Relaxed structures from a DFT study of these cases:
- an O vacancy near the interface of amorphous HfO2 on amorphous In3GaZn2O8
- an O vacancy with added N near the interface of amorphous HfO2 on amorphous In3GaZn2O8

They can include metastable forms and reference structures, such as a clean host or a free molecule. Learned potentials proposed many of the starting structures, and made any amorphous part.

A periodic cell (Ga10Hf40In30NO159Zn20, charge +1), relaxed in r2SCAN:
260
Lattice="11 0 0 0 11 0 0 0 26.6804" pbc="T T T"
O 4.36 5.742 0.347
In 1.729 9.258 0.281
O 5.084 10.996 0.515
Ga 0.836 4.08 0.747
O 3.476 8.26 0.741
O 10.519 5.398 0.923
In 9.623 1.831 0.954
Zn 5.09 1.866 1.078
O 0.408 7.787 1.135
O 7.003 5.286 1.438
Zn 6.911 7.382 1.439
O 7.437 9.661 1.496
O 8.859 7.338 1.601
In 9.636 9.387 1.808
O 0.583 2.61 1.912
O 0.722 10.204 1.932
In 1.883 0.951 2.015
O 1.947 5.036 2
In 4.874 9.498 1.971
In 3.67 6.498 2.128
Zn 7.239 0.402 2.322
In 8.888 5.257 2.337
O 3.581 2.158 2.406
Ga 0.742 6.451 2.409
O 9.255 0.405 2.488
O 6.419 2.253 2.534
Zn 5.935 4.105 2.483
O 9.144 3.193 2.759
O 5.397 7.6 2.781
O 3.149 10.407 2.96
Zn 3.032 3.785 3.301
O 2.127 7.321 3.311
O 4.603 5.008 3.491
O 5.807 10.686 3.566
O 10.527 5.891 3.674
Zn 4.291 0.874 3.805
In 1.581 9.234 3.75
O 10.3 9.08 3.905
Zn 7.775 2.415 3.968
In -0.001 3.402 3.967
O 0.722 1.281 4.242
O 7.905 5.614 4.232
In 9.989 0.122 4.522
In 5.793 6.566 4.674
In 9.266 7.364 4.673
O 1.876 3.868 4.829
O 8.044 0.669 4.948
O 7.308 8.075 4.904
In 6.673 9.928 5.345
O 3.544 1.37 5.46
O 9.806 3.633 5.641
O 7.081 3.073 5.673
O 3.882 6.879 5.738
Ga 8.105 4.638 5.841
O 1.907 9.199 5.817
In 1.579 1.3 6.201
In 2.651 5.222 6.221
O 6.337 5.471 6.36
O 4.778 9.699 6.364
O 10.738 0.079 6.524
O 9.933 7.967 6.542
Ga 3.424 8.43 6.597
Zn 5.523 3.564 6.846
Ga 4.285 0.421 6.862
In 7.678 1.421 6.957
Zn 0.343 9.204 6.965
O 7.51 10.349 7.222
O 5.611 1.548 7.407
O 8.843 5.345 7.418
O 1.034 5.535 7.438
O 3.845 4.167 7.505
In 10.574 3.993 7.661
O 2.755 0.364 7.857
O 0.88 2.306 7.93
Ga 9.18 7.086 7.922
O 9.11 2.308 8.109
Zn 6.503 6.027 8.162
O 3.003 8.081 8.411
In 10.379 0.591 8.578
O 6.407 4.037 8.785
O 7.592 7.566 8.752
O 0.564 9.751 8.868
Zn 1.445 6.681 8.954
In 7.088 9.653 9.107
O 10.451 7.017 9.261
Zn 5.466 1.284 9.399
Zn 2.169 2.027 9.355
In 4.412 4.429 9.542
In 2.677 9.928 9.461
O 4.992 10.361 9.6
O 7.325 1.164 9.75
O 9.122 10.026 9.738
In 8.043 3.314 9.801
O 10.046 4.235 9.791
O 5.392 6.389 9.77
O 4.049 2.424 9.886
O 2.728 5.626 10.152
Ga 10.571 8.785 10.262
O 10.484 1.2 10.555
In 3.778 7.365 10.633
O 2.339 0.505 10.734
O 1.365 7.918 10.727
Ga 9.818 5.901 10.755
In 7.006 7.045 11.127
O 1.691 2.98 11.152
O 8.034 5.253 11.211
O 6.678 9.097 11.181
In 8.59 0.527 11.27
O 9.213 7.652 11.294
In 10.652 3.048 11.596
O 3.55 9.158 11.588
Ga 5.169 10.131 11.569
O 8.536 2.676 11.823
Zn 0.814 0.39 11.882
In 3.619 1.916 11.925
In 2.126 4.815 12.02
O 4.121 4.045 12.069
O 10.948 5.239 12.116
O 10.871 9.686 12.08
O 5.517 0.896 12.225
O 5.153 6.81 12.437
In 1.395 8.326 12.784
Zn 8.157 4.236 12.975
In 9.154 8.677 13.095
O 8.251 10.638 13.112
O 10.826 1.562 13.231
Ga 4.976 5.15 13.229
O 2.226 6.434 13.444
O 2.651 0.919 13.521
O 5.234 9.895 13.672
O 6.475 4.316 13.823
O 7.553 7.546 13.764
O 1.356 3.847 13.88
O 10.702 7.523 13.902
Zn 5.703 8.045 13.885
Hf 6.395 0.476 14.212
Hf 0.199 5.592 14.265
Zn 3.418 10.324 14.347
Zn 9.781 0.41 14.44
N 9.475 4.355 14.473
Hf 1.294 2.005 14.664
O 2.267 8.743 14.694
O 5.251 1.945 15.037
O 4.242 5.282 14.957
O 8.144 0.683 15.346
O 0.43 10.877 15.331
Zn 7.797 6.722 15.443
Hf 3.085 6.935 15.399
O 9.421 5.552 15.475
O 4.852 7.98 15.649
Hf 5.805 3.927 15.765
O 1.357 5.932 15.981
O 2.705 2.426 16.098
O 0.117 2.552 16.22
O 5.941 10.796 16.167
O 3.092 10.736 16.279
O 7.471 2.878 16.4
Hf 9.361 3.661 16.525
O 6.633 5.588 16.488
Hf 1.358 9.74 16.645
Hf 4.322 1.263 16.835
O 7.637 8.027 16.928
Hf 5.772 8.951 17.187
Hf 7.72 0.919 17.292
O 2.526 7.828 17.335
O 4.795 3.384 17.37
O 10.75 8.191 17.356
Hf 1.701 3.25 17.666
O 10.993 4.464 17.686
O 9.404 10.707 17.654
Hf 0.825 6.518 17.917
O 8.592 4.739 18.118
O 9.209 2.144 18.186
O 5.897 1.272 18.326
Hf 9.001 8.792 18.313
Hf 7.008 6.005 18.431
O 1.215 10.723 18.413
O 5.319 7.431 18.464
O 4.469 9.926 18.507
O 7.181 10.018 18.532
O 3.231 1.939 18.588
O 2.152 5.015 18.79
O 0.753 2.204 19.079
Hf 10.415 0.592 19.211
Hf 5.132 3.013 19.436
Hf 3.641 8.18 19.433
Hf 9.983 3.774 19.484
O 5.94 4.819 19.469
O 8.305 7.23 19.49
O 10.662 5.94 19.636
O 1.508 7.654 19.719
O 10.025 9.464 19.955
Hf 5.876 10.757 20.024
Hf 2.441 0.728 20.052
O 6.744 2.394 20.483
O 4.43 1.074 20.679
O 9.734 1.981 20.683
O 8.607 4.582 20.706
Hf 1.534 5.704 20.724
O 3.619 6.583 20.696
O 2.651 9.742 20.699
O 5.034 9.077 20.906
O 0.569 0.215 20.973
O 0.394 3.998 21.099
O 4.225 3.708 21.172
Hf 9.278 6.403 21.193
Hf 0.673 9.088 21.199
O 7.29 10.673 21.395
O 2.226 1.944 21.705
O 0.118 7.01 21.934
Hf 7.435 3.445 21.953
Hf 0.229 2.128 22.098
O 7.981 7.652 22.102
Hf 4.411 5.499 22.25
O 6.417 5.187 22.426
O 2.261 5.628 22.596
Hf 3.889 9.151 22.614
Hf 4.091 2.165 22.651
Hf 8.169 9.559 22.689
O 1.954 8.593 22.827
O 10.194 9.428 22.781
O 4.182 0.051 23.107
O 8.895 5.43 23.087
O 6.158 2.35 23.236
O 8.879 2.631 23.241
O 4.801 7.39 23.285
O 0.572 0.675 23.724
O 4.036 4.055 23.654
O 0.415 3.245 23.821
Hf 7.262 6.599 23.824
Hf 1.347 6.895 23.858
O 7.264 8.662 24.298
O 8.607 10.944 24.261
O 3.177 1.832 24.55
Hf 9.72 4.221 24.536
Hf 7.502 1.72 24.674
Hf 10.491 10.251 24.703
O 6.124 0.199 24.923
O 10.938 5.912 24.927
O 3.746 9.214 24.866
O 5.756 5.811 25.013
O 2.805 6.326 25.084
O 0.58 8.512 25.249
Hf 4.119 0.135 25.267
Hf 1.159 1.898 25.272
O 8.031 3.528 25.464
O 8.404 6.267 25.511
Hf 3.858 4.326 25.619
Hf 4.491 7.395 25.61
Hf 7.27 9.913 26.107
O 10.842 0.561 26.21
O 10.585 3.131 26.202
O 9.282 9.155 26.229
O 5.294 3.134 26.341
O 2.163 3.512 26.28
Zn 6.754 4.687 26.313
Hf 10.029 7.118 26.368
O 2.389 0.315 26.524
O 7.92 0.983 26.64
O 6.039 8.301 26.596

A periodic cell (Ga10Hf40In30NO159Zn20, net moment 1 μB), relaxed in r2SCAN:
260
Lattice="11 0 0 0 11 0 0 0 26.6804" pbc="T T T"
O 4.345 5.729 0.325
In 1.721 9.244 0.261
O 5.059 0.001 0.51
Ga 0.837 4.075 0.741
O 3.47 8.253 0.724
In 9.617 1.829 0.949
O 10.505 5.385 0.908
Zn 5.059 1.868 1.079
O 0.397 7.779 1.122
O 6.999 5.289 1.422
Zn 6.897 7.377 1.419
O 7.411 9.648 1.475
O 8.845 7.332 1.575
In 9.607 9.382 1.787
O 0.576 2.607 1.911
O 0.695 10.207 1.898
In 1.873 0.95 1.995
O 1.937 5.045 1.98
In 4.86 9.501 1.957
In 3.654 6.497 2.105
Zn 7.212 0.411 2.273
In 8.877 5.257 2.336
O 3.565 2.155 2.416
Ga 0.727 6.449 2.403
O 9.226 0.4 2.475
O 6.419 2.268 2.504
Zn 5.919 4.113 2.458
O 9.135 3.192 2.758
O 5.381 7.602 2.756
O 3.125 10.405 2.932
Zn 3.022 3.793 3.298
O 2.11 7.333 3.291
O 4.593 5.016 3.468
O 5.783 10.703 3.541
O 10.5 5.915 3.663
In 1.53 9.243 3.701
Zn 4.244 0.853 3.827
O 10.255 9.084 3.881
Zn 7.741 2.433 3.965
In 10.986 3.384 3.98
O 0.689 1.271 4.247
O 7.879 5.627 4.23
In 9.94 0.124 4.508
In 5.761 6.586 4.662
In 9.231 7.374 4.668
O 1.849 3.939 4.792
O 8.003 0.696 4.949
O 7.276 8.102 4.881
In 6.639 9.953 5.332
O 3.496 1.356 5.477
O 9.775 3.649 5.632
O 7.035 3.106 5.669
O 3.829 6.92 5.672
Ga 8.076 4.659 5.849
O 1.845 9.307 5.755
In 1.534 1.178 6.217
In 2.6 5.27 6.215
O 4.74 9.723 6.33
O 6.309 5.521 6.365
O 10.655 0.056 6.509
O 9.897 7.959 6.542
Ga 3.353 8.479 6.521
Ga 4.254 0.429 6.896
Zn 5.49 3.606 6.868
In 7.623 1.453 6.961
Zn 0.316 9.191 6.972
O 7.45 10.378 7.222
O 5.561 1.588 7.418
O 8.823 5.34 7.424
O 3.816 4.244 7.5
O 1 5.543 7.463
In 10.559 3.987 7.661
O 2.724 0.315 7.887
O 0.845 2.274 7.905
Ga 9.146 7.075 7.928
O 9.064 2.347 8.092
Zn 6.373 6.082 8.174
O 2.844 8.107 8.261
In 10.296 0.598 8.552
O 7.543 7.568 8.748
O 6.341 4.108 8.801
O 0.481 9.78 8.853
Zn 1.461 6.739 8.958
In 7.024 9.668 9.106
Zn 2.137 1.957 9.328
O 10.414 7.048 9.275
Zn 5.42 1.314 9.425
In 2.623 9.812 9.509
In 4.328 4.473 9.551
O 4.979 10.385 9.602
O 9.037 10.06 9.736
O 7.282 1.268 9.753
In 7.999 3.383 9.806
O 10.026 4.261 9.791
O 5.281 6.454 9.823
O 3.988 2.453 9.871
O 2.663 5.667 10.207
Ga 10.498 8.821 10.252
O 10.425 1.23 10.503
O 2.312 0.469 10.72
O 1.357 8.044 10.693
Ga 9.784 5.93 10.756
In 6.997 7.063 11.039
In 3.75 7.234 11.064
O 1.659 2.976 11.152
O 8.009 5.272 11.205
O 6.647 9.097 11.184
In 8.537 0.601 11.271
O 9.162 7.677 11.327
In 10.619 3.051 11.576
O 3.541 9.178 11.616
Ga 5.154 10.138 11.58
Zn 0.76 0.393 11.818
O 8.518 2.741 11.836
In 3.563 1.922 11.914
O 10.794 9.71 12.05
O 4.09 4.079 12.066
In 2.079 4.792 12.069
O 10.934 5.296 12.106
O 5.44 0.908 12.229
O 5.344 6.781 12.545
In 1.341 8.385 12.781
Zn 8.152 4.268 13.043
O 10.828 1.509 13.128
In 9.108 8.808 13.106
O 8.092 10.73 13.065
O 2.498 6.586 13.221
Ga 4.986 5.109 13.269
O 2.62 0.997 13.555
O 5.209 9.877 13.676
O 6.407 4.136 13.83
O 1.25 3.915 13.902
O 10.691 7.58 13.888
Zn 5.828 8.057 14.005
O 7.678 7.762 14.093
Hf 6.355 0.456 14.218
Hf 0.031 5.629 14.209
Zn 3.386 10.368 14.329
Zn 9.764 0.717 14.64
N 9.211 4.882 14.566
Hf 1.187 2.031 14.665
O 2.231 8.78 14.686
O 4.247 5.29 14.988
O 5.202 1.955 15.104
O 8.06 0.542 15.397
Zn 8.249 6.524 15.426
Hf 3.083 6.98 15.364
O 0.475 10.951 15.351
O 10.424 2.412 15.628
O 4.833 7.988 15.676
Hf 5.793 3.928 15.798
O 1.319 5.999 15.842
O 2.445 2.373 16.22
O 5.853 10.781 16.17
O 3.124 10.727 16.277
O 7.482 2.891 16.438
Hf 9.311 3.864 16.416
O 6.786 5.544 16.421
Hf 1.355 9.755 16.639
Hf 4.328 1.217 16.844
O 9.733 6.047 16.837
O 7.588 7.998 17.021
Hf 5.787 8.972 17.175
Hf 7.785 0.958 17.333
O 2.53 7.824 17.312
O 4.588 3.437 17.355
O 10.849 8.361 17.355
O 0.16 4.083 17.597
O 9.472 10.708 17.639
Hf 0.631 6.465 17.743
Hf 2.049 3.319 17.914
O 8.643 4.702 18.219
O 5.932 1.305 18.303
O 9.233 2.098 18.284
Hf 7.014 6.135 18.33
Hf 9.034 8.806 18.261
O 5.305 7.42 18.449
O 4.474 9.922 18.534
O 7.222 10.065 18.52
O 1.295 10.688 18.457
O 3.361 1.866 18.675
O 2.19 5.183 18.741
O 0.902 2.139 19.137
Hf 10.486 0.546 19.226
O 6.029 4.811 19.311
Hf 3.566 8.156 19.338
Hf 5.237 3.012 19.436
Hf 10.12 3.655 19.461
O 8.361 7.217 19.479
O 10.684 5.829 19.552
O 1.441 7.691 19.711
O 10.012 9.489 19.955
Hf 5.912 10.708 20.041
Hf 2.506 0.653 20.079
O 6.816 2.436 20.507
O 4.518 1.041 20.727
O 9.845 1.924 20.722
O 8.727 4.469 20.713
Hf 1.532 5.763 20.665
O 3.608 6.61 20.668
O 2.707 9.672 20.71
O 5.1 9.06 20.925
O 0.644 0.16 21.005
O 4.269 3.704 21.12
O 0.516 3.966 21.062
Hf 9.28 6.332 21.127
Hf 0.677 9.061 21.181
O 7.342 10.677 21.397
O 2.304 1.902 21.714
O 0.086 6.968 21.889
Hf 7.496 3.475 21.993
Hf 0.329 2.109 22.096
O 8.026 7.604 22.092
Hf 4.395 5.497 22.213
O 6.409 5.197 22.367
Hf 4.149 2.142 22.64
O 2.261 5.631 22.553
Hf 3.902 9.123 22.576
Hf 8.195 9.521 22.665
O 1.951 8.555 22.81
O 10.212 9.4 22.786
O 4.181 0.022 23.109
O 8.847 5.342 23.071
O 6.187 2.355 23.251
O 8.895 2.595 23.282
O 4.799 7.36 23.276
O 4.038 4.049 23.615
O 0.613 0.652 23.731
O 0.437 3.231 23.82
Hf 7.256 6.578 23.798
Hf 1.345 6.868 23.831
O 7.264 8.638 24.267
O 8.609 10.908 24.258
Hf 9.726 4.189 24.538
O 3.214 1.833 24.553
Hf 7.518 1.697 24.678
Hf 10.501 10.238 24.69
O 6.126 0.178 24.917
O 10.925 5.897 24.9
O 3.735 9.188 24.856
O 5.754 5.779 24.992
O 2.796 6.298 25.059
O 0.578 8.493 25.238
Hf 4.12 0.11 25.253
Hf 1.176 1.881 25.278
O 8.049 3.499 25.495
O 8.4 6.258 25.485
Hf 3.863 4.302 25.588
Hf 4.483 7.372 25.587
Hf 7.275 9.883 26.076
O 10.834 0.556 26.2
O 10.601 3.115 26.2
O 9.283 9.139 26.216
O 5.296 3.132 26.342
O 2.173 3.499 26.284
Zn 6.758 4.674 26.301
Hf 10.024 7.101 26.351
O 2.379 0.305 26.505
O 7.922 0.954 26.642
O 6.036 8.281 26.56

A periodic cell (Ga10Hf40In30NO159Zn20, charge +3), relaxed in r2SCAN:
260
Lattice="11 0 0 0 11 0 0 0 26.6804" pbc="T T T"
In 1.765 9.247 0.308
O 4.401 5.715 0.363
O 5.131 10.966 0.513
Ga 0.867 4.077 0.754
O 3.514 8.24 0.753
O 10.544 5.387 0.925
In 9.655 1.823 0.968
Zn 5.13 1.847 1.064
O 0.447 7.772 1.148
O 7.028 5.278 1.454
Zn 6.948 7.376 1.456
O 7.471 9.644 1.504
O 8.896 7.337 1.602
In 9.665 9.387 1.83
O 0.61 2.602 1.911
O 0.75 10.19 1.947
In 1.9 0.939 2.04
O 1.977 5.024 2.012
In 4.898 9.482 1.984
In 3.704 6.475 2.142
Zn 7.271 0.388 2.316
In 8.92 5.26 2.34
O 3.606 2.146 2.371
Ga 0.781 6.444 2.423
O 9.284 0.402 2.507
O 6.429 2.234 2.54
Zn 5.965 4.094 2.503
O 9.167 3.19 2.743
O 5.43 7.587 2.791
O 3.179 10.395 2.963
Zn 3.057 3.756 3.29
O 2.169 7.301 3.337
O 4.623 4.988 3.514
O 5.842 10.671 3.56
O 10.567 5.881 3.684
Zn 4.346 0.885 3.762
In 1.617 9.22 3.765
Zn 7.824 2.375 3.938
In 0.006 3.397 3.947
O 10.339 9.075 3.924
O 0.743 1.276 4.245
O 7.953 5.629 4.227
In 10.031 0.108 4.558
In 5.836 6.574 4.672
In 9.321 7.361 4.7
O 1.885 3.798 4.823
O 7.358 8.069 4.927
O 8.086 0.656 4.96
In 6.704 9.921 5.328
O 3.595 1.386 5.407
O 7.129 3.062 5.62
O 9.836 3.649 5.637
Ga 8.145 4.634 5.817
O 3.927 6.876 5.769
O 1.93 9.161 5.828
In 2.642 5.244 6.125
In 1.636 1.426 6.178
O 6.375 5.451 6.326
O 4.812 9.682 6.389
O 10.812 0.109 6.563
Zn 5.514 3.536 6.614
O 9.993 8 6.568
Ga 3.447 8.427 6.605
Ga 4.306 0.422 6.807
In 7.677 1.427 6.954
Zn 0.405 9.245 7.005
O 7.509 10.358 7.207
O 3.838 4.052 7.285
O 0.997 5.583 7.311
O 5.611 1.564 7.375
O 8.868 5.364 7.42
In 10.595 4.022 7.65
O 2.76 0.389 7.778
Ga 9.248 7.093 7.924
O 0.908 2.361 7.956
O 9.149 2.321 8.059
Zn 6.622 6.008 8.12
O 2.964 8.122 8.436
In 10.43 0.651 8.576
O 6.481 4.03 8.683
O 7.645 7.574 8.729
Zn 1.463 6.647 8.85
In 6.993 9.619 9.028
O 0.575 9.725 8.976
In 4.492 4.42 9.257
O 10.512 7.068 9.325
Zn 5.419 1.372 9.364
Zn 2.11 2.222 9.444
In 2.743 10.057 9.404
O 4.978 10.446 9.561
O 7.285 1.274 9.709
In 8.125 3.312 9.71
O 5.424 6.41 9.704
O 9.02 10.064 9.671
O 10.07 4.261 9.832
O 2.809 5.454 9.783
O 4.029 2.522 9.936
Ga 10.331 8.812 10.169
In 3.746 7.324 10.492
O 10.376 1.221 10.57
O 2.324 0.623 10.703
Ga 9.778 5.866 10.817
O 7.939 5.23 11.134
In 6.938 7.066 11.103
O 1.639 7.191 11.053
O 6.617 9.133 11.12
In 8.452 0.507 11.217
O 1.578 3.087 11.252
O 9.091 7.614 11.287
O 3.458 9.187 11.421
Ga 5.094 10.163 11.532
Zn 0.749 0.232 11.664
In 1.975 5.083 11.714
O 8.488 2.618 11.858
In 10.606 2.945 11.898
O 10.929 9.469 11.87
In 3.528 2.036 11.967
O 5.454 0.942 12.252
O 3.838 4.127 12.259
O 10.822 5.24 12.269
O 5.08 6.819 12.431
Zn 7.593 4.042 12.624
In 1.41 8.236 12.807
In 9.137 8.695 13.081
O 8.234 10.665 13.103
O 0.029 1.154 13.198
Ga 4.776 5.22 13.309
O 2.783 0.907 13.597
O 2.144 6.303 13.631
O 5.195 9.846 13.553
O 7.541 7.592 13.797
O 6.355 4.409 13.879
O 10.674 7.589 13.95
Zn 5.69 8.018 13.89
Hf 6.26 0.468 14.221
N 10.553 3.511 14.17
O 1.013 3.606 14.165
Zn 9.606 0.58 14.446
Hf 0.142 5.652 14.371
Zn 3.479 10.214 14.391
O 2.226 8.756 14.704
Hf 1.339 1.465 14.819
O 5.205 2.013 15.112
O 4.214 5.311 15.099
O 10.272 2.565 15.25
O 7.947 0.542 15.432
O 9.457 5.627 15.537
Zn 7.907 6.775 15.46
Hf 3.025 6.949 15.456
O 0.226 10.881 15.532
O 4.806 7.992 15.643
Hf 5.723 3.976 15.837
O 5.562 10.72 16.04
O 1.309 5.987 16.082
O 2.41 2.483 16.22
O 2.807 10.952 16.165
O 7.455 2.931 16.403
O 6.733 5.558 16.504
Hf 9.217 3.928 16.587
Hf 4.251 1.264 16.845
Hf 1.272 9.699 16.771
O 7.602 8.023 16.988
Hf 5.739 8.975 17.172
Hf 7.776 1.029 17.357
O 4.558 3.45 17.383
O 2.473 7.923 17.363
O 10.72 8.247 17.411
O 0.098 4.164 17.582
O 9.416 10.757 17.736
Hf 2.005 3.374 17.926
Hf 0.807 6.582 17.973
O 5.899 1.319 18.244
O 9.281 2.2 18.153
O 8.657 4.832 18.226
Hf 6.994 6.104 18.433
Hf 8.96 8.854 18.365
O 5.285 7.451 18.456
O 4.42 9.964 18.479
O 7.145 10.081 18.463
O 1.244 10.672 18.502
O 3.311 1.882 18.672
O 2.215 5.194 18.828
O 0.865 2.175 19.113
Hf 10.464 0.601 19.275
O 5.97 4.817 19.386
Hf 5.194 3.01 19.475
Hf 10.085 3.743 19.496
O 8.315 7.261 19.525
Hf 3.631 8.21 19.474
O 10.694 5.892 19.593
O 1.497 7.702 19.75
O 10.022 9.493 19.996
Hf 5.887 10.745 20.037
Hf 2.48 0.706 20.135
O 6.823 2.404 20.454
O 4.496 1.072 20.72
O 9.793 1.99 20.693
O 8.696 4.539 20.73
O 3.627 6.623 20.746
Hf 1.55 5.765 20.796
O 2.681 9.737 20.761
O 5.054 9.081 20.89
O 0.598 0.212 21.033
O 0.492 3.994 21.083
O 4.274 3.708 21.167
Hf 9.288 6.381 21.21
Hf 0.675 9.1 21.255
O 7.332 10.644 21.357
O 2.273 1.937 21.75
O 0.127 6.992 21.922
Hf 7.495 3.446 21.973
O 8.018 7.643 22.12
Hf 0.274 2.133 22.152
Hf 4.446 5.505 22.286
O 6.453 5.184 22.403
O 2.288 5.633 22.639
Hf 3.909 9.132 22.646
Hf 4.145 2.159 22.687
Hf 8.198 9.557 22.701
O 1.972 8.574 22.849
O 10.221 9.409 22.812
O 4.204 0.035 23.12
O 8.912 5.414 23.095
O 6.207 2.34 23.222
O 8.936 2.625 23.249
O 4.847 7.379 23.29
O 0.599 0.679 23.748
O 4.074 4.049 23.659
O 0.468 3.257 23.838
Hf 7.289 6.597 23.844
Hf 1.383 6.893 23.925
O 7.29 8.662 24.3
O 8.64 10.947 24.259
O 3.229 1.829 24.573
Hf 9.756 4.216 24.56
Hf 7.535 1.712 24.694
Hf 10.514 10.248 24.74
O 6.154 0.197 24.923
O 10.958 5.91 24.944
O 3.781 9.19 24.87
O 5.779 5.789 25.011
O 2.836 6.316 25.119
Hf 4.15 0.116 25.283
Hf 1.202 1.887 25.303
O 0.613 8.51 25.271
O 8.062 3.525 25.466
O 8.428 6.264 25.52
Hf 3.903 4.3 25.637
Hf 4.529 7.378 25.64
Hf 7.292 9.906 26.121
O 10.878 0.552 26.236
O 10.618 3.116 26.205
O 9.307 9.155 26.236
O 5.347 3.107 26.323
O 2.198 3.506 26.294
Zn 6.792 4.683 26.329
Hf 10.05 7.118 26.392
O 2.421 0.299 26.528
O 7.951 0.973 26.649
O 6.081 8.277 26.6
